Relaxed point defects in ZnP2K4 (R-3m)

Each is one defect in a periodic cell, named by the atoms that it adds and removes. Nearby atoms may have rearranged, and its site needn't be the most stable one. Unless it was free, the lattice is the bulk crystal's, which may come from another functional.

One P vacancy (K32P15Zn8, charge -3), relaxed in r2SCAN:
55
Lattice="-5.6319 -9.7548 0 -11.2639 0 0 -5.6319 -3.2516 -17.4069" pbc="T T T"
K -16.892 -9.754 -16.253
K -8.279 -4.749 -16.074
K -11.301 -9.753 -16.027
K -14.008 -4.929 -15.905
P -14.101 -8.167 -15.238
P -8.432 -8.076 -15.218
P -11.19 -3.237 -15.224
K -19.683 -11.371 -14.172
K -16.839 -6.659 -14.107
K -11.241 -6.506 -14.135
K -14.244 -11.243 -14.042
K -14.025 -8.078 -11.968
K -11.306 -3.307 -11.963
K -5.65 -3.252 -11.999
K -8.493 -8.127 -11.946
P -19.71 -11.393 -10.921
P -16.92 -6.5 -10.875
P -11.265 -6.492 -10.856
P -14.106 -11.404 -10.82
K -11.263 -9.782 -10.106
K -16.902 -9.749 -10.143
K -14.119 -4.861 -10.089
K -8.447 -4.881 -10.057
Zn -19.653 -11.314 -8.72
Zn -5.677 -6.58 -8.675
Zn -11.262 -6.513 -8.665
Zn -14.134 -11.361 -8.629
K -5.628 -3.251 -7.424
K -14.093 -8.128 -7.335
K -8.453 -8.137 -7.266
K -11.278 -3.245 -7.308
P -11.279 -6.498 -6.469
P -5.62 -6.465 -6.476
P -2.852 -1.65 -6.519
P -8.426 -1.631 -6.437
K -16.926 -9.763 -5.545
K -11.27 -9.796 -5.421
K -14.115 -4.854 -5.408
K -8.41 -4.849 -5.424
K -2.814 -1.61 -3.301
K -5.653 -6.552 -3.237
K -11.244 -6.498 -3.248
K -8.515 -1.606 -3.173
P -17.024 -9.759 -2.339
P -11.259 -9.718 -2.203
P -14.058 -4.901 -2.196
P -8.46 -4.896 -2.223
K -5.648 -3.251 -1.462
K -14.144 -8.17 -1.387
K -11.243 -3.173 -1.388
K -8.376 -8.139 -1.323
Zn -10.994 -0.017 -0.054
Zn -2.812 -4.863 -0.004
Zn -8.473 -4.835 -0.027
Zn -5.636 -0.002 -0.01

One P vacancy (K32P15Zn8, charge -1), relaxed in r2SCAN:
55
Lattice="-5.6319 -9.7548 0 -11.2639 0 0 -5.6319 -3.2516 -17.4069" pbc="T T T"
Zn -22.497 -12.985 -17.401
K -16.886 -9.748 -16.182
K -11.277 -9.735 -16.074
K -14.069 -4.892 -16.065
K -8.416 -4.853 -16.08
P -14.08 -8.126 -15.238
P -8.442 -8.117 -15.231
P -11.254 -3.247 -15.23
K -19.622 -11.33 -14.079
K -14.184 -11.294 -14.082
K -16.872 -6.629 -14.079
K -11.265 -6.497 -14.118
K -14.051 -8.108 -11.96
K -8.474 -8.112 -11.957
K -11.266 -3.282 -11.957
K -5.636 -3.254 -11.818
P -19.698 -11.368 -10.875
P -14.096 -11.374 -10.867
P -16.9 -6.518 -10.868
P -11.261 -6.501 -10.864
K -16.893 -9.751 -10.07
K -11.265 -9.752 -10.084
K -14.08 -4.875 -10.089
K -8.45 -4.877 -10.073
Zn -19.699 -11.371 -8.681
Zn -11.263 -6.502 -8.672
Zn -5.636 -6.514 -8.674
Zn -8.458 -1.622 -8.674
K -14.085 -8.131 -7.371
K -8.44 -8.13 -7.362
K -5.632 -3.25 -7.371
K -11.262 -3.243 -7.362
P -11.264 -6.503 -6.48
P -5.629 -6.483 -6.482
P -8.431 -1.632 -6.482
P -2.836 -1.638 -6.49
K -16.9 -9.756 -5.522
K -11.267 -9.76 -5.45
K -14.086 -4.875 -5.452
K -8.443 -4.873 -5.45
K -11.262 -6.5 -3.259
K -5.637 -6.525 -3.263
K -8.472 -1.616 -3.262
K -2.801 -1.616 -3.278
P -16.92 -9.764 -2.255
P -11.268 -9.742 -2.21
P -14.072 -4.885 -2.21
P -8.461 -4.882 -2.219
K -14.12 -8.151 -1.365
K -8.416 -8.136 -1.377
K -5.638 -3.25 -1.387
K -11.256 -3.216 -1.373
Zn -11.259 -9.755 -0.02
Zn -14.079 -4.873 -0.021
Zn -8.448 -4.878 -0.027

One interstitial Zn atom (K32P16Zn9, charge +2), relaxed in r2SCAN:
57
Lattice="-5.6319 -9.7548 0 -11.2639 0 0 -5.6319 -3.2516 -17.4069" pbc="T T T"
Zn -11.31 -12.956 -17.404
Zn -14.109 -8.079 -17.302
K -16.889 -9.766 -16.065
K -14.086 -4.896 -16.096
K -8.442 -4.874 -16.107
K -11.275 -9.773 -16.041
P -8.436 -8.144 -15.25
P -11.256 -3.291 -15.246
P -5.612 -3.295 -15.217
P -14.071 -8.165 -15.119
K -19.698 -11.436 -14.222
K -14.07 -11.442 -14.206
K -16.879 -6.541 -14.21
K -11.259 -6.538 -14.215
K -8.382 -8.202 -12.102
K -5.617 -3.372 -12.056
K -14.082 -8.293 -11.991
K -11.223 -3.331 -12.048
P -19.694 -11.463 -10.93
P -14.034 -11.535 -10.908
P -11.239 -6.678 -10.879
P -16.83 -6.676 -10.734
K -11.279 -9.922 -10.364
K -14.013 -4.972 -10.38
K -16.829 -9.971 -10.184
K -8.466 -4.905 -10.154
Zn -13.986 -2.039 -8.763
Zn -14.105 -11.281 -8.728
Zn -11.062 -6.527 -8.737
Zn -5.959 -6.547 -8.619
K -8.503 -8.774 -8.309
K -14.001 -7.986 -7.781
K -5.726 -3.149 -7.813
K -11.068 -3.216 -7.111
P -14.112 -10.94 -6.558
P -2.832 -1.894 -6.576
P -10.895 -6.517 -6.51
Zn -8.68 -6.331 -6.466
P -6.438 -6.35 -6.447
K -11.145 -9.731 -5.432
K -17.127 -9.627 -5.432
K -14.165 -4.898 -5.361
K -7.589 -3.754 -4.853
K -11.194 -6.389 -3.184
K -2.887 -1.579 -3.223
K -8.614 -1.21 -3.11
K -5.776 -6.46 -3.044
P -11.331 -9.656 -2.221
P -17.042 -9.625 -2.183
P -14.16 -4.813 -2.224
P -8.51 -4.706 -2.076
K -11.34 -3.157 -1.301
K -8.544 -8.053 -1.244
K -14.116 -8.004 -1.214
K -5.669 -3.143 -1.175
Zn -11.307 -9.714 -0.028
Zn -2.85 -4.831 -0.031

K in place of one Zn atom (K33P16Zn7, charge -1), relaxed in r2SCAN:
56
Lattice="-5.6319 -9.7548 0 -11.2639 0 0 -5.6319 -3.2516 -17.4069" pbc="T T T"
Zn -14.137 -8.16 -17.277
K -16.992 -9.816 -16.122
K -8.397 -4.851 -16.079
K -11.427 -9.818 -15.761
K -14.2 -5.005 -15.71
P -8.552 -8.186 -15.221
P -11.355 -3.324 -15.218
P -14.211 -8.218 -15.082
P -5.699 -3.306 -15.119
K -14.136 -11.513 -14.101
K -19.805 -11.433 -14.075
K -17.04 -6.502 -14.1
K -11.285 -6.529 -14.121
K -8.496 -8.169 -11.964
K -11.322 -3.275 -11.966
K -14.162 -8.178 -11.916
K -5.693 -3.291 -11.942
P -19.744 -11.399 -10.903
P -14.174 -11.406 -10.844
P -16.966 -6.573 -10.844
P -11.327 -6.539 -10.793
K -11.306 -9.815 -10.051
K -14.154 -4.883 -10.052
K -16.965 -9.793 -10.015
K -8.486 -4.899 -10.043
Zn -5.663 -6.507 -8.659
Zn -8.469 -1.646 -8.66
Zn -2.843 -1.639 -8.721
Zn -11.31 -6.526 -8.592
K -14.096 -8.135 -7.514
K -5.649 -3.257 -7.397
K -8.458 -8.118 -7.291
K -11.264 -3.26 -7.294
P -5.596 -6.456 -6.474
P -8.394 -1.613 -6.475
P -2.857 -1.643 -6.545
P -11.316 -6.528 -6.39
K -16.938 -9.772 -5.669
K -11.203 -9.808 -5.422
K -8.46 -4.878 -5.351
K -14.1 -4.787 -5.425
K -14.047 -8.091 -3.433
K -2.719 -1.564 -3.307
K -5.808 -6.487 -3.214
K -8.533 -1.774 -3.218
K -11.116 -6.404 -2.981
P -16.837 -9.706 -2.567
P -11.315 -9.711 -2.2
P -14.073 -4.915 -2.202
P -8.44 -4.862 -2.053
K -5.609 -3.226 -1.267
K -8.173 -8.343 -1.113
K -11.314 -2.879 -1.098
K -15.096 -8.744 -0.167
Zn -11.4 -9.752 -0.011
Zn -14.145 -4.997 -0.015

Zn in place of one K atom (K31P16Zn9, charge +1), relaxed in r2SCAN:
56
Lattice="-5.6319 -9.7548 0 -11.2639 0 0 -5.6319 -3.2516 -17.4069" pbc="T T T"
Zn -5.636 -3.249 -17.385
Zn -14.114 -8.127 -17.323
K -16.897 -9.751 -16.078
K -8.454 -4.88 -16.08
K -11.279 -9.755 -16.036
K -14.092 -4.884 -16.043
P -8.446 -8.134 -15.243
P -11.267 -3.25 -15.247
P -5.645 -3.262 -15.194
P -14.084 -8.128 -15.139
K -19.722 -11.386 -14.174
K -14.097 -11.381 -14.163
K -16.906 -6.514 -14.161
K -11.264 -6.501 -14.174
K -8.495 -8.185 -12.025
K -14.045 -8.103 -11.952
K -11.339 -3.266 -12.018
K -5.619 -3.243 -11.932
P -19.737 -11.392 -10.913
P -14.14 -11.34 -10.872
P -16.897 -6.569 -10.86
P -11.271 -6.51 -10.91
K -8.49 -4.885 -10.253
K -16.947 -9.787 -10.134
K -11.223 -9.805 -10.005
K -14.102 -4.806 -9.991
Zn -19.621 -11.326 -8.712
Zn -11.335 -6.506 -8.727
Zn -5.696 -6.199 -8.736
Zn -8.215 -1.824 -8.747
K -8.456 -7.982 -7.608
K -14.11 -8.15 -7.548
K -11.138 -3.273 -7.511
Zn -6.593 -3.804 -6.805
P -2.392 -1.353 -6.553
P -11.463 -6.579 -6.54
P -5.808 -5.9 -6.53
P -7.99 -2.06 -6.544
K -11.014 -9.929 -5.537
K -14.142 -4.543 -5.536
K -16.842 -9.554 -5.303
K -8.899 -5.145 -5.16
K -11.488 -6.602 -3.24
K -8.381 -1.677 -3.186
K -2.785 -1.589 -3.224
K -5.657 -6.359 -3.144
P -11.283 -9.779 -2.228
P -16.878 -9.714 -2.176
P -14.127 -4.837 -2.223
P -8.511 -4.884 -2.103
K -8.484 -8.126 -1.303
K -11.294 -3.248 -1.31
K -14.103 -8.125 -1.234
K -5.648 -3.233 -1.226
Zn -2.83 -4.873 -0.029
Zn -5.642 -0.006 -0.034
